Relaxed structures from a DFT study of a neutral Si atom on Ga's site in clean GaN(10-10), strained by −3.0% in its plane

They can include metastable forms and reference structures, such as a clean host or a free molecule. Learned potentials proposed many of the starting structures, and made any amorphous part.

A slab (Ga79H16N80Si, net moment 1 μB), relaxed in r2SCAN+rVV10 with the first 48 atoms held:
176
Lattice="12.3264 0 0 0 10.0378 0 0 0 27.5" pbc="T T F"
H 0 4.526 6
H 3.082 4.526 6
H 6.163 4.526 6
H 9.245 4.526 6
H 0 9.545 6
H 3.082 9.545 6
H 6.163 9.545 6
H 9.245 9.545 6
H 0 2.208 6.532
H 3.082 2.208 6.532
H 6.163 2.208 6.532
H 9.245 2.208 6.532
H 0 7.226 6.532
H 3.082 7.226 6.532
H 6.163 7.226 6.532
H 9.245 7.226 6.532
Ga 0 0 7.491
Ga 3.082 0 7.491
Ga 6.163 0 7.491
Ga 9.245 0 7.491
N 0 1.891 7.491
N 3.082 1.891 7.491
N 6.163 1.891 7.491
N 9.245 1.891 7.491
Ga 0 5.019 7.491
Ga 3.082 5.019 7.491
Ga 6.163 5.019 7.491
Ga 9.245 5.019 7.491
N 0 6.91 7.491
N 3.082 6.91 7.491
N 6.163 6.91 7.491
N 9.245 6.91 7.491
Ga 1.541 2.509 8.427
Ga 4.622 2.509 8.427
Ga 7.704 2.509 8.427
Ga 10.786 2.509 8.427
N 1.541 4.4 8.427
N 4.622 4.4 8.427
N 7.704 4.4 8.427
N 10.786 4.4 8.427
Ga 1.541 7.528 8.427
Ga 4.622 7.528 8.427
Ga 7.704 7.528 8.427
Ga 10.786 7.528 8.427
N 1.541 9.419 8.427
N 4.622 9.419 8.427
N 7.704 9.419 8.427
N 10.786 9.419 8.427
N 1.539 1.882 10.243
N 4.622 1.882 10.243
N 7.706 1.882 10.243
N 10.786 1.882 10.245
N 1.54 6.901 10.243
N 4.622 6.901 10.243
N 7.705 6.901 10.243
N 10.786 6.901 10.243
Ga 1.54 4.979 10.265
Ga 4.622 4.979 10.264
Ga 7.705 4.979 10.265
Ga 10.786 4.979 10.265
Ga 1.54 9.998 10.266
Ga 4.622 9.998 10.266
Ga 7.704 9.998 10.266
Ga 10.786 9.998 10.266
Ga 0 2.476 11.227
Ga 3.08 2.476 11.223
Ga 6.164 2.476 11.223
Ga 9.245 2.476 11.228
N -0.001 4.391 11.248
N 3.081 4.392 11.245
N 6.164 4.392 11.245
N 9.246 4.391 11.248
Ga 0 7.496 11.225
Ga 3.081 7.496 11.223
Ga 6.164 7.496 11.223
Ga 9.245 7.496 11.225
N 3.081 9.411 11.249
N 6.163 9.411 11.249
N 0 9.411 11.251
N 9.245 9.411 11.251
N 0.001 1.88 13.063
N 3.08 1.88 13.055
N 6.165 1.88 13.055
N 9.244 1.88 13.063
Ga 3.079 4.982 13.079
Ga 6.166 4.982 13.079
Ga 9.247 4.982 13.082
Ga 12.324 4.982 13.082
N -0.001 6.899 13.058
N 3.08 6.899 13.056
N 6.165 6.899 13.056
N 9.245 6.899 13.058
Ga 0 10.001 13.087
Ga 3.081 10.001 13.084
Ga 6.163 10.001 13.084
Ga 9.245 10.001 13.087
Ga 1.544 2.477 14.032
Ga 4.622 2.479 14.018
Ga 7.701 2.477 14.032
Ga 10.786 2.478 14.032
N 4.622 4.392 14.045
Ga 1.54 7.499 14.025
Ga 4.622 7.498 14.021
Ga 7.704 7.499 14.025
Ga 10.786 7.497 14.028
N 1.538 4.39 14.051
N 7.707 4.39 14.051
N 10.786 4.392 14.061
N 1.542 9.412 14.062
N 4.622 9.41 14.058
N 7.703 9.412 14.062
N 10.786 9.411 14.061
N 4.622 1.871 15.85
N 1.552 1.876 15.876
N 7.693 1.876 15.876
N 10.786 1.878 15.875
Ga 1.534 4.977 15.895
Ga 4.622 4.98 15.889
Ga 7.711 4.977 15.895
Ga 10.786 4.973 15.912
N 1.541 6.898 15.864
N 4.622 6.9 15.861
N 7.704 6.898 15.864
N 10.786 6.894 15.867
Ga 1.544 9.994 15.913
Ga 4.622 9.991 15.908
Ga 7.701 9.994 15.913
Ga 10.786 9.994 15.91
Ga 0.008 2.494 16.807
Ga 3.105 2.495 16.808
Ga 6.14 2.495 16.808
Ga 9.237 2.494 16.807
N 3.077 4.397 16.84
N 6.168 4.397 16.841
Ga 0 7.508 16.805
Ga 3.082 7.512 16.803
Ga 6.163 7.512 16.803
Ga 9.245 7.508 16.805
N 0.002 4.399 16.877
N 9.243 4.399 16.877
N 0 9.414 16.875
N 3.084 9.421 16.887
N 6.161 9.421 16.887
N 9.245 9.414 16.875
N 0.024 1.857 18.689
N 3.192 1.896 18.709
N 6.052 1.896 18.709
N 9.221 1.857 18.689
Ga 3.082 4.932 18.75
Ga 6.163 4.932 18.75
N 3.085 6.844 18.679
N 6.16 6.844 18.679
N 0.004 6.874 18.687
N 9.241 6.874 18.687
Ga 0.005 4.961 18.803
Ga 9.24 4.961 18.804
Ga 0.003 9.985 18.793
Ga 3.1 10.001 18.813
Ga 6.145 10.001 18.813
Ga 9.242 9.985 18.793
Ga 1.582 2.617 19.422
Ga 7.663 2.617 19.422
Ga 10.786 2.621 19.411
Ga 1.553 7.649 19.407
Ga 4.622 7.632 19.393
Ga 7.692 7.649 19.407
Ga 10.786 7.652 19.413
N 4.622 4.214 19.505
Si 4.622 2.536 19.577
N 1.555 4.399 19.689
N 7.69 4.399 19.689
N 10.786 4.401 19.697
N 1.55 9.432 19.687
N 4.622 9.396 19.702
N 7.695 9.432 19.687
N 10.786 9.433 19.696

A slab (Ga79H16N80Si, net moment 1 μB), relaxed in r2SCAN+rVV10 with the first 48 atoms held:
176
Lattice="12.3264 0 0 0 10.0378 0 0 0 27.5" pbc="T T F"
H 0 4.526 6
H 3.082 4.526 6
H 6.163 4.526 6
H 9.245 4.526 6
H 0 9.545 6
H 3.082 9.545 6
H 6.163 9.545 6
H 9.245 9.545 6
H 0 2.208 6.532
H 3.082 2.208 6.532
H 6.163 2.208 6.532
H 9.245 2.208 6.532
H 0 7.226 6.532
H 3.082 7.226 6.532
H 6.163 7.226 6.532
H 9.245 7.226 6.532
Ga 0 0 7.491
Ga 3.082 0 7.491
Ga 6.163 0 7.491
Ga 9.245 0 7.491
N 0 1.891 7.491
N 3.082 1.891 7.491
N 6.163 1.891 7.491
N 9.245 1.891 7.491
Ga 0 5.019 7.491
Ga 3.082 5.019 7.491
Ga 6.163 5.019 7.491
Ga 9.245 5.019 7.491
N 0 6.91 7.491
N 3.082 6.91 7.491
N 6.163 6.91 7.491
N 9.245 6.91 7.491
Ga 1.541 2.509 8.427
Ga 4.622 2.509 8.427
Ga 7.704 2.509 8.427
Ga 10.786 2.509 8.427
N 1.541 4.4 8.427
N 4.622 4.4 8.427
N 7.704 4.4 8.427
N 10.786 4.4 8.427
Ga 1.541 7.528 8.427
Ga 4.622 7.528 8.427
Ga 7.704 7.528 8.427
Ga 10.786 7.528 8.427
N 1.541 9.419 8.427
N 4.622 9.419 8.427
N 7.704 9.419 8.427
N 10.786 9.419 8.427
N 1.54 1.881 10.242
N 4.623 1.882 10.242
N 7.704 1.881 10.242
N 10.785 1.881 10.242
N 1.54 6.901 10.243
N 4.623 6.901 10.244
N 7.703 6.901 10.245
N 10.785 6.901 10.244
Ga 1.54 4.98 10.266
Ga 4.623 4.98 10.266
Ga 7.704 4.98 10.266
Ga 10.786 4.979 10.266
Ga 1.54 9.998 10.265
Ga 4.623 9.998 10.265
Ga 7.703 9.997 10.266
Ga 10.786 9.997 10.266
Ga -0.001 2.476 11.222
Ga 3.082 2.478 11.22
Ga 6.164 2.477 11.222
Ga 9.245 2.477 11.221
N 0 4.392 11.25
N 3.082 4.392 11.248
N 9.245 4.392 11.249
Ga -0.001 7.494 11.226
Ga 3.082 7.495 11.224
Ga 6.163 7.495 11.228
Ga 9.245 7.494 11.228
N 3.082 9.41 11.247
N 9.244 9.409 11.245
N 6.163 4.393 11.251
N 0.002 9.41 11.251
N 6.162 9.41 11.251
N 3.082 1.882 13.052
N 6.165 1.879 13.054
N 9.245 1.879 13.052
N 12.325 1.877 13.053
Ga 3.08 4.983 13.084
Ga 6.164 4.985 13.087
Ga 9.247 4.982 13.086
Ga 12.325 4.983 13.086
N 0 6.899 13.059
N 3.081 6.899 13.056
N 6.161 6.901 13.064
N 9.246 6.899 13.062
Ga 0 9.998 13.087
Ga 3.081 10.003 13.079
Ga 6.162 10 13.087
Ga 9.245 9.999 13.078
Ga 1.538 2.481 14.014
Ga 4.625 2.484 14.014
Ga 7.707 2.479 14.021
Ga 10.783 2.478 14.022
Ga 1.541 7.493 14.029
Ga 4.616 7.493 14.033
Ga 7.706 7.495 14.031
Ga 10.789 7.494 14.038
N 1.541 4.393 14.059
N 4.622 4.397 14.061
N 7.704 4.392 14.06
N 10.786 4.392 14.061
N 1.55 9.408 14.061
N 4.615 9.409 14.062
N 7.706 9.409 14.054
N 10.782 9.408 14.052
N 1.535 1.87 15.849
N 4.631 1.872 15.849
N 7.707 1.876 15.858
N 10.781 1.872 15.856
Ga 1.541 4.978 15.913
Ga 4.614 4.986 15.913
Ga 7.71 4.976 15.911
Ga 10.789 4.978 15.916
N 1.547 6.9 15.863
N 4.6 6.911 15.879
N 7.707 6.895 15.874
N 10.794 6.895 15.876
Ga 1.527 9.992 15.9
Ga 4.631 9.994 15.899
Ga 7.716 9.993 15.9
Ga 10.779 9.988 15.901
Ga 3.082 2.488 16.76
Ga 6.169 2.506 16.785
Ga 9.248 2.488 16.804
Ga 12.32 2.5 16.789
Ga 0.02 7.489 16.85
Ga 6.159 7.497 16.805
Ga 9.254 7.509 16.815
N 6.169 9.404 16.848
N 12.32 9.398 16.838
N 0.003 4.402 16.881
N 3.081 4.38 16.877
N 6.16 4.41 16.875
N 9.246 4.394 16.881
Ga 3.051 7.499 16.855
N 9.244 9.416 16.884
N 3.084 9.453 16.939
N 3.095 1.71 18.619
N 12.305 1.826 18.642
N 6.175 1.853 18.655
N 9.245 1.852 18.685
N 0.057 6.894 18.708
N 3.039 6.858 18.684
N 6.143 6.885 18.709
N 9.25 6.882 18.698
Ga 0.018 9.953 18.734
Si 3.063 9.973 18.674
Ga 6.162 9.991 18.734
Ga 0.027 4.984 18.828
Ga 3.067 4.963 18.812
Ga 6.149 4.963 18.807
Ga 9.252 4.971 18.806
Ga 9.254 9.981 18.816
Ga 1.544 2.535 19.363
Ga 4.609 2.58 19.367
Ga 7.706 2.637 19.407
Ga 10.796 2.631 19.403
Ga 4.564 7.642 19.372
Ga 7.704 7.647 19.42
Ga 10.826 7.627 19.425
N 1.669 9.464 19.45
N 4.496 9.464 19.458
N 1.554 4.299 19.67
N 4.608 4.347 19.677
N 7.7 4.415 19.699
N 10.795 4.407 19.7
N 7.67 9.433 19.692
N 10.818 9.418 19.687
Ga 1.569 7.588 19.805

A slab (Ga79H16N80Si, net moment 1 μB), relaxed in r2SCAN+rVV10 with the first 48 atoms held:
176
Lattice="12.3264 0 0 0 10.0378 0 0 0 27.5" pbc="T T F"
H 0 4.526 6
H 3.082 4.526 6
H 6.163 4.526 6
H 9.245 4.526 6
H 0 9.545 6
H 3.082 9.545 6
H 6.163 9.545 6
H 9.245 9.545 6
H 0 2.208 6.532
H 3.082 2.208 6.532
H 6.163 2.208 6.532
H 9.245 2.208 6.532
H 0 7.226 6.532
H 3.082 7.226 6.532
H 6.163 7.226 6.532
H 9.245 7.226 6.532
Ga 0 0 7.491
Ga 3.082 0 7.491
Ga 6.163 0 7.491
Ga 9.245 0 7.491
N 0 1.891 7.491
N 3.082 1.891 7.491
N 6.163 1.891 7.491
N 9.245 1.891 7.491
Ga 0 5.019 7.491
Ga 3.082 5.019 7.491
Ga 6.163 5.019 7.491
Ga 9.245 5.019 7.491
N 0 6.91 7.491
N 3.082 6.91 7.491
N 6.163 6.91 7.491
N 9.245 6.91 7.491
Ga 1.541 2.509 8.427
Ga 4.622 2.509 8.427
Ga 7.704 2.509 8.427
Ga 10.786 2.509 8.427
N 1.541 4.4 8.427
N 4.622 4.4 8.427
N 7.704 4.4 8.427
N 10.786 4.4 8.427
Ga 1.541 7.528 8.427
Ga 4.622 7.528 8.427
Ga 7.704 7.528 8.427
Ga 10.786 7.528 8.427
N 1.541 9.419 8.427
N 4.622 9.419 8.427
N 7.704 9.419 8.427
N 10.786 9.419 8.427
N 1.54 1.882 10.242
N 4.623 1.881 10.242
N 7.704 1.881 10.242
N 10.786 1.881 10.242
N 1.54 6.901 10.244
N 4.623 6.901 10.243
N 7.704 6.901 10.244
N 10.786 6.901 10.245
Ga 1.54 4.98 10.266
Ga 4.623 4.98 10.266
Ga 7.704 4.979 10.266
Ga 10.785 4.98 10.266
Ga 1.54 9.998 10.265
Ga 4.623 9.998 10.265
Ga 7.703 9.997 10.266
Ga 10.787 9.997 10.266
Ga -0.001 2.477 11.222
Ga 3.082 2.478 11.22
Ga 6.164 2.476 11.222
Ga 9.245 2.477 11.222
N 3.081 4.392 11.248
N 6.163 4.392 11.25
N 9.245 4.392 11.249
Ga 0 7.495 11.228
Ga 3.082 7.495 11.224
Ga 6.164 7.494 11.226
Ga 9.244 7.494 11.228
N 3.081 9.41 11.247
N 9.245 9.409 11.245
N 0 4.393 11.251
N 0.002 9.41 11.251
N 6.162 9.41 11.251
N 3.081 1.882 13.052
N 6.165 1.877 13.053
N 9.245 1.879 13.052
N 12.325 1.879 13.054
Ga -0.001 4.985 13.087
Ga 3.083 4.983 13.084
Ga 6.165 4.983 13.086
Ga 9.243 4.982 13.086
N 0.002 6.901 13.064
N 3.082 6.899 13.056
N 6.163 6.899 13.059
N 9.243 6.899 13.062
Ga 0.001 10 13.087
Ga 3.082 10.003 13.079
Ga 6.163 9.998 13.087
Ga 9.244 9.999 13.078
Ga 1.538 2.484 14.014
Ga 4.625 2.481 14.014
Ga 7.706 2.478 14.022
Ga 10.783 2.479 14.021
Ga 1.547 7.493 14.033
Ga 4.622 7.493 14.029
Ga 7.701 7.494 14.038
Ga 10.784 7.495 14.031
N 1.541 4.397 14.061
N 4.622 4.393 14.059
N 7.704 4.391 14.061
N 10.785 4.392 14.06
N 1.549 9.409 14.062
N 4.613 9.408 14.061
N 7.707 9.408 14.052
N 10.784 9.409 14.054
N 1.532 1.872 15.849
N 4.628 1.87 15.849
N 7.708 1.872 15.856
N 10.782 1.876 15.858
Ga 1.549 4.986 15.912
Ga 4.623 4.978 15.913
Ga 7.701 4.978 15.916
Ga 10.78 4.975 15.911
N 1.563 6.911 15.879
N 4.616 6.9 15.862
N 7.695 6.895 15.876
N 10.783 6.895 15.874
Ga 1.532 9.994 15.899
Ga 4.636 9.992 15.9
Ga 7.711 9.988 15.901
Ga 10.774 9.993 15.9
Ga 3.082 2.489 16.759
Ga 6.17 2.5 16.789
Ga 9.242 2.488 16.804
Ga 12.321 2.506 16.785
Ga 0.004 7.498 16.804
Ga 9.235 7.509 16.815
N 6.17 9.398 16.838
N 12.32 9.404 16.848
N 0.003 4.41 16.875
N 3.082 4.38 16.877
N 6.16 4.402 16.881
N 9.244 4.394 16.881
Ga 3.112 7.499 16.855
Ga 6.143 7.489 16.85
N 9.246 9.416 16.884
N 3.079 9.453 16.939
N 3.069 1.71 18.619
N 6.185 1.827 18.642
N 9.245 1.852 18.685
N 12.314 1.854 18.655
N 0.02 6.885 18.709
N 3.124 6.859 18.684
N 6.106 6.894 18.708
N 9.24 6.882 18.698
Ga 0.001 9.991 18.734
Si 3.101 9.973 18.674
Ga 6.145 9.953 18.735
Ga 0.014 4.962 18.807
Ga 3.097 4.963 18.812
Ga 6.136 4.984 18.827
Ga 9.238 4.971 18.806
Ga 9.236 9.981 18.817
Ga 4.619 2.535 19.364
Ga 1.554 2.58 19.368
Ga 7.693 2.631 19.403
Ga 10.783 2.637 19.407
Ga 1.598 7.642 19.372
Ga 7.664 7.626 19.425
Ga 10.785 7.647 19.421
N 1.667 9.464 19.459
N 4.494 9.464 19.452
N 1.555 4.348 19.677
N 4.609 4.3 19.671
N 7.695 4.408 19.7
N 10.79 4.415 19.699
N 7.671 9.418 19.687
N 10.819 9.433 19.692
Ga 4.594 7.588 19.805

A slab (Ga79H16N80Si, net moment 1 μB), relaxed in r2SCAN+rVV10 with the first 48 atoms held:
176
Lattice="12.3264 0 0 0 10.0378 0 0 0 27.5" pbc="T T F"
H 0 4.526 6
H 3.082 4.526 6
H 6.163 4.526 6
H 9.245 4.526 6
H 0 9.545 6
H 3.082 9.545 6
H 6.163 9.545 6
H 9.245 9.545 6
H 0 2.208 6.532
H 3.082 2.208 6.532
H 6.163 2.208 6.532
H 9.245 2.208 6.532
H 0 7.226 6.532
H 3.082 7.226 6.532
H 6.163 7.226 6.532
H 9.245 7.226 6.532
Ga 0 0 7.491
Ga 3.082 0 7.491
Ga 6.163 0 7.491
Ga 9.245 0 7.491
N 0 1.891 7.491
N 3.082 1.891 7.491
N 6.163 1.891 7.491
N 9.245 1.891 7.491
Ga 0 5.019 7.491
Ga 3.082 5.019 7.491
Ga 6.163 5.019 7.491
Ga 9.245 5.019 7.491
N 0 6.91 7.491
N 3.082 6.91 7.491
N 6.163 6.91 7.491
N 9.245 6.91 7.491
Ga 1.541 2.509 8.427
Ga 4.622 2.509 8.427
Ga 7.704 2.509 8.427
Ga 10.786 2.509 8.427
N 1.541 4.4 8.427
N 4.622 4.4 8.427
N 7.704 4.4 8.427
N 10.786 4.4 8.427
Ga 1.541 7.528 8.427
Ga 4.622 7.528 8.427
Ga 7.704 7.528 8.427
Ga 10.786 7.528 8.427
N 1.541 9.419 8.427
N 4.622 9.419 8.427
N 7.704 9.419 8.427
N 10.786 9.419 8.427
N 1.539 1.882 10.244
N 4.625 1.882 10.244
N 7.704 1.883 10.248
N 10.785 1.883 10.248
N 1.54 6.901 10.242
N 4.624 6.901 10.242
N 7.705 6.901 10.242
N 10.785 6.901 10.242
Ga 1.539 4.98 10.264
Ga 4.625 4.98 10.264
Ga 7.706 4.978 10.265
Ga 10.784 4.978 10.265
Ga 1.54 9.998 10.265
Ga 4.624 9.998 10.265
Ga 7.705 9.999 10.266
Ga 10.784 9.999 10.266
Ga 0 2.476 11.231
Ga 3.082 2.478 11.218
Ga 6.164 2.476 11.231
Ga 9.245 2.476 11.234
N 3.082 4.392 11.242
N 6.164 4.391 11.246
N 9.245 4.391 11.249
N 12.325 4.391 11.246
Ga 3.082 7.496 11.219
Ga 6.165 7.497 11.223
Ga 9.245 7.496 11.226
Ga 12.325 7.497 11.223
N 0 9.412 11.248
N 3.082 9.41 11.244
N 6.164 9.412 11.248
N 9.245 9.412 11.25
N 3.082 1.875 13.05
N 0.004 1.878 13.072
N 6.159 1.878 13.072
N 9.245 1.882 13.073
Ga 3.082 4.989 13.073
Ga 6.17 4.985 13.079
Ga 9.245 4.98 13.087
Ga 12.32 4.985 13.079
N -0.001 6.901 13.054
N 3.082 6.905 13.053
N 6.164 6.901 13.054
N 9.245 6.897 13.056
Ga 3.082 9.996 13.078
Ga 6.169 9.998 13.084
Ga 9.245 10.001 13.088
Ga 12.321 9.998 13.084
Ga 1.55 2.483 14.016
Ga 4.613 2.483 14.016
Ga 7.7 2.479 14.045
Ga 10.789 2.479 14.045
N 1.54 4.389 14.037
N 4.623 4.389 14.037
Ga 1.539 7.496 14.024
Ga 4.624 7.496 14.024
Ga 7.706 7.495 14.029
Ga 10.784 7.495 14.029
N 7.703 4.392 14.056
N 10.786 4.392 14.056
N 1.539 9.418 14.057
N 4.624 9.418 14.057
N 7.705 9.41 14.058
N 10.784 9.41 14.058
N 1.653 1.918 15.903
N 4.51 1.918 15.903
N 7.671 1.877 15.885
N 10.818 1.877 15.885
Ga 1.532 4.95 15.888
Ga 4.632 4.95 15.888
Ga 7.703 4.969 15.912
Ga 10.787 4.969 15.912
N 1.542 6.864 15.851
N 4.621 6.864 15.851
N 7.702 6.892 15.863
N 10.788 6.892 15.863
Ga 1.55 9.995 15.903
Ga 4.613 9.995 15.903
Ga 7.702 9.993 15.912
Ga 10.788 9.993 15.912
Si 3.082 2.493 16.756
Ga 9.245 2.481 16.816
N 3.082 4.237 16.799
Ga 0.006 7.506 16.8
Ga 3.082 7.488 16.777
Ga 6.157 7.506 16.8
Ga 9.245 7.508 16.804
N 3.082 9.379 16.828
Ga 0.037 2.484 16.861
Ga 6.126 2.484 16.861
N 0.006 4.386 16.862
N 6.157 4.386 16.862
N 9.245 4.388 16.868
N 0.012 9.422 16.862
N 6.151 9.422 16.862
N 9.245 9.416 16.874
N 3.082 1.886 18.38
N 3.082 6.834 18.624
N 0.046 1.862 18.718
N 6.117 1.862 18.718
N 9.245 1.857 18.694
N 0.004 6.863 18.666
N 6.159 6.863 18.666
N 9.245 6.869 18.673
Ga 3.082 10.015 18.718
Ga 0.016 4.943 18.797
Ga 3.082 4.923 18.792
Ga 6.147 4.943 18.797
Ga 9.245 4.958 18.799
Ga 0.005 9.996 18.806
Ga 6.159 9.996 18.806
Ga 9.245 9.986 18.808
Ga 7.681 2.623 19.422
Ga 10.809 2.623 19.422
Ga 1.558 7.638 19.375
Ga 4.606 7.638 19.375
Ga 7.698 7.638 19.404
Ga 10.792 7.638 19.404
Ga 1.644 2.549 19.582
Ga 4.519 2.548 19.582
N 1.568 9.421 19.643
N 4.595 9.421 19.643
N 1.549 4.381 19.66
N 4.614 4.381 19.66
N 7.701 4.406 19.689
N 10.789 4.406 19.689
N 7.699 9.417 19.692
N 10.791 9.417 19.692

A slab (Ga79H16N80Si, net moment 1 μB), relaxed in r2SCAN+rVV10 with the first 48 atoms held:
176
Lattice="12.3264 0 0 0 10.0378 0 0 0 27.5" pbc="T T F"
H 0 4.526 6
H 3.082 4.526 6
H 6.163 4.526 6
H 9.245 4.526 6
H 0 9.545 6
H 3.082 9.545 6
H 6.163 9.545 6
H 9.245 9.545 6
H 0 2.208 6.532
H 3.082 2.208 6.532
H 6.163 2.208 6.532
H 9.245 2.208 6.532
H 0 7.226 6.532
H 3.082 7.226 6.532
H 6.163 7.226 6.532
H 9.245 7.226 6.532
Ga 0 0 7.491
Ga 3.082 0 7.491
Ga 6.163 0 7.491
Ga 9.245 0 7.491
N 0 1.891 7.491
N 3.082 1.891 7.491
N 6.163 1.891 7.491
N 9.245 1.891 7.491
Ga 0 5.019 7.491
Ga 3.082 5.019 7.491
Ga 6.163 5.019 7.491
Ga 9.245 5.019 7.491
N 0 6.91 7.491
N 3.082 6.91 7.491
N 6.163 6.91 7.491
N 9.245 6.91 7.491
Ga 1.541 2.509 8.427
Ga 4.622 2.509 8.427
Ga 7.704 2.509 8.427
Ga 10.786 2.509 8.427
N 1.541 4.4 8.427
N 4.622 4.4 8.427
N 7.704 4.4 8.427
N 10.786 4.4 8.427
Ga 1.541 7.528 8.427
Ga 4.622 7.528 8.427
Ga 7.704 7.528 8.427
Ga 10.786 7.528 8.427
N 1.541 9.419 8.427
N 4.622 9.419 8.427
N 7.704 9.419 8.427
N 10.786 9.419 8.427
N 1.543 1.88 10.242
N 4.622 1.882 10.243
N 7.701 1.88 10.242
N 10.786 1.881 10.24
N 1.543 6.903 10.244
N 4.622 6.901 10.242
N 7.701 6.903 10.244
N 10.786 6.901 10.242
Ga 1.541 4.98 10.266
Ga 4.622 4.979 10.265
Ga 7.704 4.98 10.266
Ga 10.786 4.979 10.265
Ga 1.546 9.996 10.27
Ga 4.622 10 10.265
Ga 7.699 9.996 10.27
Ga 10.786 9.998 10.263
Ga 0 2.477 11.22
Ga 3.082 2.479 11.221
Ga 6.163 2.479 11.221
Ga 9.245 2.477 11.22
N 0.001 4.392 11.244
N 9.244 4.392 11.244
Ga 0 7.494 11.225
Ga 3.084 7.492 11.226
Ga 6.161 7.492 11.226
Ga 9.245 7.494 11.225
N 0.001 9.41 11.241
N 9.244 9.41 11.241
N 3.083 4.394 11.25
N 6.162 4.394 11.25
N 3.093 9.41 11.265
N 6.151 9.41 11.265
N 0.001 1.879 13.049
N 9.244 1.879 13.049
N 3.081 1.874 13.053
N 6.164 1.874 13.053
Ga -0.001 4.982 13.082
Ga 3.086 4.983 13.088
Ga 6.158 4.983 13.088
Ga 9.246 4.982 13.082
N 0.002 6.897 13.055
N 3.094 6.908 13.061
N 6.151 6.908 13.061
N 9.243 6.897 13.055
Ga 3.076 10.002 13.097
Ga 6.169 10.002 13.097
Ga 9.248 10 13.076
Ga 12.323 10 13.076
Ga 1.537 2.486 14.018
Ga 4.622 2.46 14.014
Ga 7.708 2.486 14.018
Ga 10.786 2.477 14.021
Ga 1.541 7.487 14.032
Ga 4.622 7.496 14.048
Ga 7.704 7.487 14.032
Ga 10.786 7.495 14.027
N 1.538 9.401 14.039
N 7.707 9.401 14.039
N 10.786 9.409 14.046
N 1.543 4.398 14.052
N 4.622 4.364 14.058
N 7.702 4.398 14.052
N 10.786 4.39 14.051
N 4.622 9.452 14.184
N 4.622 1.722 15.845
N 1.541 1.867 15.844
N 7.704 1.867 15.844
N 4.622 6.868 15.847
N 10.786 1.871 15.853
Ga 1.553 4.979 15.912
Ga 4.622 4.963 15.907
Ga 7.692 4.979 15.912
Ga 10.786 4.976 15.905
N 1.564 6.906 15.869
N 7.681 6.906 15.869
N 10.786 6.897 15.862
Ga 1.554 9.989 15.879
Si 4.622 9.994 15.887
Ga 7.691 9.989 15.879
Ga 10.786 9.987 15.898
N 3.206 9.449 16.734
N 6.039 9.449 16.734
Ga 0.001 2.492 16.791
Ga 3.079 2.463 16.794
Ga 6.166 2.463 16.794
Ga 9.244 2.492 16.791
Ga 0.009 7.5 16.806
Ga 3.122 7.503 16.83
Ga 6.123 7.503 16.831
Ga 9.236 7.5 16.806
N 0.02 9.411 16.847
N 9.225 9.411 16.847
N 0.004 4.398 16.861
N 3.092 4.36 16.855
N 6.153 4.36 16.855
N 9.241 4.398 16.861
N 3.074 1.829 18.639
N 6.171 1.829 18.639
N 0.001 1.856 18.659
N 9.244 1.856 18.659
N 0.001 6.874 18.678
N 3.123 6.89 18.656
N 6.121 6.891 18.657
N 9.244 6.874 18.678
Ga 0.002 4.968 18.796
Ga 3.098 4.988 18.801
Ga 6.146 4.989 18.801
Ga 9.242 4.968 18.796
Ga 0.004 9.986 18.772
Ga 3.12 9.959 18.793
Ga 6.125 9.959 18.793
Ga 9.241 9.987 18.772
Ga 1.55 2.628 19.386
Ga 4.623 2.59 19.381
Ga 7.694 2.628 19.386
Ga 10.786 2.627 19.397
Ga 1.577 7.622 19.394
Ga 7.668 7.621 19.394
Ga 10.786 7.652 19.406
N 1.55 9.412 19.622
N 7.695 9.412 19.622
N 1.549 4.403 19.678
N 4.622 4.36 19.672
N 7.696 4.403 19.678
N 10.786 4.404 19.689
N 4.622 9.41 19.664
N 10.786 9.436 19.668
Ga 4.623 7.541 19.828
